Relaxed structures: Hg0.25Zn0.75S/ZnS0.375Se0.625 on ZnS0.875Se0.125(001)

Each layer is strained to the substrate's lattice, and an alloy is one quasirandom cell.

Bulk Hg0.25Zn0.75S, strained in its (001) plane (4 Hg, 16 S and 12 Zn atoms), relaxed in r2SCAN+rVV10:
32
Lattice="7.6452 0 0 0 7.6452 0 0 0 11.2462" pbc="T T T"
Zn 3.891 3.853 0.666
Zn 7.574 3.854 0.668
Zn 3.901 7.615 0.66
Hg 7.552 7.598 0.665
S 1.906 3.831 1.857
S 2.033 7.642 1.984
S 5.736 3.842 2.137
S 5.604 7.642 2.264
Zn 5.713 1.944 3.546
Zn 5.716 5.711 3.54
Hg 1.912 1.956 3.569
Hg 1.916 5.693 3.585
S 7.517 1.918 5.042
S 3.959 5.724 5.041
S 7.504 5.733 5.019
S 3.941 1.921 5.062
Zn 3.868 3.833 6.361
Zn 7.582 3.837 6.367
Zn 3.88 7.633 6.363
Zn 7.591 7.635 6.363
S 1.915 3.937 7.593
S 1.916 7.524 7.616
S 5.733 0.004 7.785
S 5.712 3.822 7.759
Hg 1.966 1.914 9.116
Zn 5.713 1.928 9.095
Zn 1.948 5.714 9.1
Zn 5.715 5.722 9.1
S 7.644 5.607 10.378
S 7.518 2.032 10.506
S 3.848 5.736 10.501
S 3.98 1.909 10.63

Bulk ZnS0.375Se0.625, strained in its (001) plane (ZnS0.375Se0.625), relaxed in r2SCAN+rVV10:
{"group": "Pm", "cell": {"a": 7.645, "b": 7.645, "c": 11.408, "beta": 90.0}, "sites": [["S", "1a", 0.0035, 0, 0.4339], ["S", "1a", 0.4967, 0, 0.4344], ["S", "1a", 0.4977, 0, 0.9407], ["S", "1b", 0.4961, 0.5, 0.4345], ["S", "2c", 0.2532, 0.2473, 0.191], ["Se", "1a", 0.0017, 0, 0.9404], ["Se", "1b", 0.002, 0.5, 0.9409], ["Se", "1b", 0.0033, 0.5, 0.4343], ["Se", "1b", 0.4981, 0.5, 0.9409], ["Se", "2c", 0.2526, 0.2471, 0.6844], ["Se", "2c", 0.7472, 0.2472, 0.6842], ["Se", "2c", 0.7474, 0.2472, 0.1903], ["Zn", "1a", 0.2506, 0, 0.3122], ["Zn", "1a", 0.2586, 0, 0.8163], ["Zn", "1a", 0.7408, 0, 0.818], ["Zn", "1a", 0.7498, 0, 0.322], ["Zn", "1b", 0.2501, 0.5, 0.8102], ["Zn", "1b", 0.2585, 0.5, 0.3063], ["Zn", "1b", 0.741, 0.5, 0.3162], ["Zn", "1b", 0.75, 0.5, 0.812], ["Zn", "2c", 0.0008, 0.241, 0.5573], ["Zn", "2c", 0.0087, 0.2496, 0.0705], ["Zn", "2c", 0.4918, 0.2412, 0.0643], ["Zn", "2c", 0.4989, 0.2498, 0.5515]]}

A superlattice of the two layers (7 Hg, 35 S, 13 Se and 41 Zn atoms), relaxed in r2SCAN:
96
Lattice="7.6452 0 0 0 7.6452 0 0 0 33.9688" pbc="T T T"
Zn 3.867 0.009 0.614
Zn 3.867 3.817 0.619
Hg 7.562 0.029 0.65
Zn 7.601 3.769 0.66
S 1.916 3.81 1.865
S 2.035 0.01 1.983
S 5.726 3.799 2.08
S 5.589 0.014 2.206
Zn 5.704 1.934 3.532
Zn 5.71 5.703 3.469
Hg 1.919 1.95 3.581
Hg 1.911 5.697 3.557
S 7.508 1.912 5.024
S 3.968 5.718 4.999
S 7.487 5.727 4.975
S 3.95 1.915 5.06
Zn 3.868 3.838 6.338
Zn 7.576 3.839 6.338
Zn 3.88 7.617 6.339
Zn 7.585 7.623 6.335
S 1.91 3.932 7.567
S 1.912 7.518 7.588
S 5.711 3.821 7.734
S 5.732 7.643 7.759
Hg 1.963 1.908 9.097
Zn 5.714 1.924 9.064
Zn 1.943 5.709 9.072
Zn 5.713 5.719 9.069
S 7.637 5.607 10.35
S 7.51 2.025 10.486
S 3.849 5.735 10.47
S 3.985 1.905 10.605
Zn 3.901 3.855 11.88
Zn 7.562 3.855 11.883
Zn 3.91 7.61 11.882
Hg 7.536 7.589 11.894
S 1.906 3.845 13.049
S 2.033 7.63 13.186
S 5.734 3.855 13.376
S 5.599 7.628 13.513
Hg 1.89 1.963 14.732
Zn 5.711 1.949 14.771
Hg 1.921 5.689 14.788
Zn 5.707 5.707 14.826
S 7.532 1.924 16.244
S 3.907 1.937 16.253
S 3.917 5.715 16.313
S 7.543 5.729 16.271
Zn 0.024 0.01 17.583
Zn 3.798 0.027 17.571
Zn 0.021 3.82 17.602
Zn 3.797 3.801 17.617
S 1.915 0.017 18.945
Se 5.727 0.019 19.029
S 1.908 3.81 18.966
Se 5.732 3.81 19.052
Zn 1.911 1.909 20.347
Zn 1.959 5.741 20.292
Zn 5.735 1.908 20.52
Zn 5.678 5.743 20.467
S 0.042 1.912 21.769
S 3.78 1.912 21.766
Se 0.041 5.738 21.792
S 3.775 5.738 21.768
Zn 3.807 0.003 23.106
Zn 3.807 3.824 23.106
Zn 0.016 0.076 23.181
Zn 0.016 3.751 23.181
Se 1.933 0.025 24.627
Se 5.715 0.024 24.612
Se 1.934 3.802 24.632
Se 5.714 3.802 24.617
Zn 1.975 1.909 26.128
Zn 5.675 1.91 26.144
Zn 1.909 5.739 26.057
Zn 5.743 5.739 26.074
S 3.808 1.901 27.529
Se 3.811 5.749 27.533
Se 0.02 1.91 27.551
Se 0.02 5.742 27.555
Zn 3.756 3.758 28.909
Zn 0.082 0.006 29.048
Zn 3.762 0.07 28.959
Zn 0.081 3.824 29.031
Se 5.693 3.802 30.339
S 1.954 0.028 30.433
Se 5.714 0.03 30.391
S 1.969 3.805 30.388
Zn 2.04 5.725 31.725
Zn 1.959 1.936 31.812
Zn 5.625 5.721 31.783
Zn 5.715 1.94 31.87
S 0.013 2.033 33.096
Se 0.009 5.607 33.064
S 3.839 1.914 33.229
S 3.834 5.738 33.235
